Relaxed structures: R-3m PtCoO2(01-12) on I41/amd LuVO4(100)

5 cells of PtCoO2(01-12) on 2 of LuVO4(100), with [01-1-1] along [001]; the film is strained by +0.6% and −1.3% in the plane and +0.4% along its normal. The learned potential PET-MAD placed the film on the substrate, for up to three pairs of terminations. DFT then relaxed up to 6 Å on each side of the interface, with the rest of the substrate held and the rest of the film rigid, and the same atoms of each slab alone.

The interface (25 Co, 24 Lu, 146 O, 25 Pt and 24 V atoms), relaxed in r2SCAN+rVV10:
244
Lattice="6.1948 0 0 0 13.8905 0 0 0 44.8" pbc="T T F"
O 5.841 0.002 6.612
O 5.006 3.467 6.613
O 5.841 6.947 6.612
O 5.006 10.412 6.613
O 3.526 1.289 7.745
O 1.124 2.176 7.741
O 1.127 4.762 7.74
O 3.53 5.65 7.74
O 3.526 8.234 7.745
O 1.124 9.121 7.741
O 1.127 11.708 7.74
O 3.53 12.595 7.74
V 6.175 3.471 7.788
V 4.675 6.943 7.789
V 6.175 10.416 7.788
V 4.675 13.888 7.789
Lu 3.127 3.471 7.947
Lu 1.526 6.943 7.947
Lu 3.127 10.416 7.947
Lu 1.526 13.889 7.947
O 5.135 3.471 9.174
O 5.713 6.94 9.176
O 5.135 10.416 9.174
O 5.713 13.885 9.176
O 2.656 3.472 10.068
O 1.995 6.941 10.07
O 2.656 10.417 10.068
O 1.995 13.886 10.07
Lu 4.672 3.473 11.348
Lu 4.672 10.418 11.348
V 3.088 -0.001 11.382
Lu 6.176 0.002 11.351
O 4.177 1.303 11.38
O 0.476 2.168 11.379
V 1.562 3.473 11.379
O 0.471 4.775 11.38
O 4.173 5.638 11.384
V 3.088 6.945 11.382
Lu 6.176 6.947 11.351
O 4.177 8.249 11.38
O 0.476 9.113 11.379
V 1.562 10.418 11.379
O 0.471 11.72 11.38
O 4.173 12.584 11.384
O 2.002 0 12.688
O 2.644 3.473 12.688
O 2.002 6.945 12.688
O 2.644 10.418 12.688
O 5.741 0 13.542
O 5.1 3.473 13.542
O 5.741 6.945 13.542
O 5.1 10.418 13.542
Lu 1.549 0 14.851
V 4.646 0 14.851
O 3.551 1.31 14.851
O 1.095 2.163 14.851
V 0 3.473 14.851
Lu 3.097 3.473 14.851
O 1.095 4.782 14.851
O 3.551 5.636 14.851
Lu 1.549 6.945 14.851
V 4.646 6.945 14.851
O 3.551 8.255 14.851
O 1.095 9.108 14.851
V 0 10.418 14.851
Lu 3.097 10.418 14.851
O 1.095 11.728 14.851
O 3.551 12.581 14.851
O 5.741 0 16.161
O 5.1 3.473 16.161
O 5.741 6.945 16.161
O 5.1 10.418 16.161
O 2.002 0 17.014
O 2.644 3.473 17.014
O 2.002 6.945 17.014
O 2.644 10.418 17.014
Lu 0 0 18.324
V 3.097 0 18.324
O 4.192 1.31 18.324
O 0.454 2.163 18.324
V 1.549 3.473 18.324
Lu 4.646 3.473 18.324
O 0.454 4.782 18.324
O 4.192 5.636 18.324
Lu 0 6.945 18.324
V 3.097 6.945 18.324
O 4.192 8.255 18.324
O 0.454 9.108 18.324
V 1.549 10.418 18.324
Lu 4.646 10.418 18.324
O 0.454 11.728 18.324
O 4.192 12.581 18.324
O 2.002 0 19.634
O 2.644 3.473 19.634
O 2.002 6.945 19.634
O 2.644 10.418 19.634
O 5.741 0 20.487
O 5.1 3.473 20.487
O 5.741 6.945 20.487
O 5.1 10.418 20.487
O 3.565 1.3 21.82
O 1.087 2.159 21.803
Lu 3.091 3.47 21.806
V 6.182 3.467 21.811
O 1.089 4.769 21.801
O 3.535 5.644 21.792
Lu 1.519 6.947 21.78
V 4.627 6.95 21.772
O 3.537 8.259 21.791
O 1.08 9.126 21.821
Lu 3.083 10.427 21.809
V 6.181 10.434 21.808
O 1.099 11.725 21.774
O 3.544 12.592 21.788
Lu 1.555 13.888 21.802
V 4.656 13.881 21.796
O 5.751 6.952 23.047
O 5.104 3.475 23.13
O 5.094 10.483 23.124
O 5.775 13.823 23.087
O 1.891 6.965 23.94
O 1.949 0.009 23.994
O 2.6 3.434 23.953
O 2.613 10.498 23.975
O 4.367 1.335 24.949
O 4.262 5.655 24.976
O 4.245 8.249 24.998
V 3.158 6.94 25.1
Lu 0.045 0.034 25.229
V 3.209 0.116 25.165
Lu 6.173 6.965 25.168
O 0.375 9.137 25.204
V 1.534 3.536 25.272
O 0.404 4.816 25.276
V 1.545 10.368 25.295
Lu 4.629 10.415 25.323
O 4.205 12.6 25.253
O 0.45 2.218 25.433
Lu 4.654 3.509 25.371
O 0.539 11.759 25.483
O 2.349 0.565 26.541
O 2.691 3.756 26.489
O 2.288 6.836 26.538
O 2.695 9.945 26.479
O 4.462 2.517 27.646
O 4.431 5.282 27.711
O 4.447 8.086 27.717
O 4.542 10.882 27.703
O 4.504 13.626 27.767
Co 3.292 1.082 28.213
Co 3.287 3.891 28.239
Co 3.262 6.705 28.214
Co 3.327 9.507 28.227
Pt 0.14 2.508 28.335
Pt 0.113 5.299 28.344
Pt 0.133 8.085 28.334
Co 3.4 12.255 28.299
Pt 0.193 13.63 28.348
Pt 0.213 10.865 28.358
O 2.104 2.486 28.784
O 2.092 5.293 28.785
O 2.112 8.118 28.783
O 2.166 10.887 28.815
O 2.156 13.598 28.83
O 3.781 6.685 30.05
O 3.799 1.147 30.059
O 3.78 3.91 30.068
O 3.802 9.458 30.069
O 3.814 12.243 30.118
Pt 5.714 1.138 30.646
Co 2.621 2.519 30.595
Pt 5.705 3.907 30.642
Co 2.615 5.3 30.592
Pt 5.703 6.689 30.638
Co 2.625 8.079 30.592
Pt 5.72 9.467 30.646
Co 2.643 10.853 30.617
Co 2.642 13.638 30.622
Pt 5.73 12.247 30.658
O 1.453 3.907 31.149
O 1.453 6.692 31.147
O 1.462 1.128 31.152
O 1.466 9.471 31.151
O 1.474 12.246 31.158
O 3.132 2.523 32.437
O 3.132 5.301 32.435
O 3.133 8.076 32.437
O 3.134 10.854 32.451
O 3.135 13.638 32.452
Co 1.968 1.133 32.97
Pt 5.064 2.522 32.969
Co 1.968 3.911 32.97
Pt 5.064 5.3 32.969
Co 1.968 6.689 32.97
Pt 5.064 8.079 32.969
Co 1.968 9.467 32.97
Pt 5.064 10.857 32.969
Co 1.968 12.245 32.97
Pt 5.064 13.635 32.969
O 0.808 2.522 33.498
O 0.808 5.3 33.498
O 0.808 8.078 33.498
O 0.808 10.856 33.498
O 0.808 13.634 33.498
O 2.468 1.132 34.785
O 2.468 3.91 34.785
O 2.468 6.689 34.785
O 2.468 9.467 34.785
O 2.468 12.245 34.785
Pt 4.407 1.131 35.282
Co 1.315 2.52 35.329
Pt 4.407 3.91 35.282
Co 1.315 5.298 35.329
Pt 4.407 6.688 35.282
Co 1.315 8.077 35.329
Pt 4.407 9.466 35.282
Co 1.315 10.855 35.329
Pt 4.407 12.244 35.282
Co 1.315 13.633 35.329
O 0.154 1.131 35.833
O 0.154 3.91 35.833
O 0.154 6.688 35.833
O 0.154 9.466 35.833
O 0.154 12.244 35.833
O 1.794 2.52 37.181
O 1.794 5.298 37.181
O 1.794 8.076 37.181
O 1.794 10.854 37.181
O 1.794 13.632 37.181
Co 0.545 1.129 37.639
Pt 3.767 2.522 37.596
Co 0.545 3.907 37.639
Pt 3.767 5.301 37.596
Co 0.545 6.685 37.639
Pt 3.767 8.079 37.596
Co 0.545 9.463 37.639
Pt 3.767 10.857 37.596
Co 0.545 12.242 37.639
Pt 3.767 13.635 37.596
O 5.65 2.518 38.151
O 5.65 5.296 38.151
O 5.65 8.074 38.151
O 5.65 10.852 38.151
O 5.65 13.631 38.151

The strained slab of R-3m PtCoO2(01-12) alone (25 Co, 50 O and 25 Pt atoms), relaxed in r2SCAN+rVV10:
100
Lattice="6.1948 0 0 0 13.8905 0 0 0 24" pbc="T T F"
O 4.495 2.528 6.81
O 4.495 5.306 6.81
O 4.495 8.084 6.81
O 4.495 10.862 6.81
O 4.495 13.64 6.81
Co 3.411 1.139 7.326
Co 3.411 3.917 7.326
Co 3.411 6.695 7.326
Co 3.411 9.473 7.326
Co 3.411 12.251 7.326
Pt 0.185 2.528 7.367
Pt 0.185 5.306 7.367
Pt 0.185 8.084 7.367
Pt 0.185 10.862 7.367
Pt 0.185 13.64 7.367
O 2.165 2.528 7.799
O 2.165 5.306 7.799
O 2.165 8.084 7.799
O 2.165 10.862 7.799
O 2.165 13.64 7.799
O 3.804 1.139 9.142
O 3.804 3.917 9.142
O 3.804 6.695 9.143
O 3.804 9.473 9.143
O 3.804 12.251 9.142
Co 2.633 2.528 9.634
Co 2.633 5.306 9.634
Co 2.633 8.084 9.634
Co 2.633 10.862 9.634
Co 2.633 13.64 9.634
Pt 5.731 1.139 9.674
Pt 5.731 3.917 9.674
Pt 5.731 6.695 9.674
Pt 5.731 9.473 9.674
Pt 5.731 12.251 9.674
O 1.467 1.139 10.177
O 1.467 3.917 10.178
O 1.467 6.695 10.178
O 1.467 9.473 10.177
O 1.467 12.251 10.177
O 3.134 2.527 11.476
O 3.134 5.306 11.476
O 3.134 8.084 11.476
O 3.134 10.862 11.477
O 3.134 13.64 11.476
Co 1.969 1.138 12.002
Pt 5.066 2.528 12.001
Co 1.969 3.916 12.002
Pt 5.066 5.306 12.001
Co 1.969 6.695 12.002
Pt 5.066 8.084 12.001
Co 1.969 9.473 12.002
Pt 5.066 10.862 12.001
Co 1.969 12.251 12.002
Pt 5.066 13.64 12.001
O 0.81 2.527 12.529
O 0.81 5.305 12.529
O 0.81 8.083 12.529
O 0.81 10.861 12.529
O 0.81 13.639 12.529
O 2.47 1.138 13.817
O 2.47 3.916 13.817
O 2.47 6.694 13.817
O 2.47 9.472 13.817
O 2.47 12.25 13.817
Pt 4.408 1.137 14.313
Pt 4.408 3.915 14.313
Pt 4.408 6.693 14.313
Pt 4.408 9.471 14.313
Pt 4.408 12.249 14.313
Co 1.317 2.526 14.361
Co 1.317 5.304 14.361
Co 1.317 8.082 14.361
Co 1.317 10.86 14.361
Co 1.317 13.638 14.361
O 0.155 1.137 14.864
O 0.155 3.915 14.864
O 0.155 6.693 14.864
O 0.155 9.471 14.864
O 0.155 12.249 14.864
O 1.796 2.525 16.212
O 1.796 5.303 16.212
O 1.796 8.081 16.212
O 1.796 10.859 16.212
O 1.796 13.637 16.212
Pt 3.769 2.528 16.628
Pt 3.769 5.306 16.628
Pt 3.769 8.084 16.628
Pt 3.769 10.862 16.628
Pt 3.769 13.64 16.628
Co 0.547 1.135 16.67
Co 0.547 3.913 16.67
Co 0.547 6.691 16.67
Co 0.547 9.469 16.67
Co 0.547 12.247 16.67
O 5.652 2.523 17.182
O 5.652 5.302 17.182
O 5.652 8.08 17.182
O 5.652 10.858 17.182
O 5.652 13.636 17.182
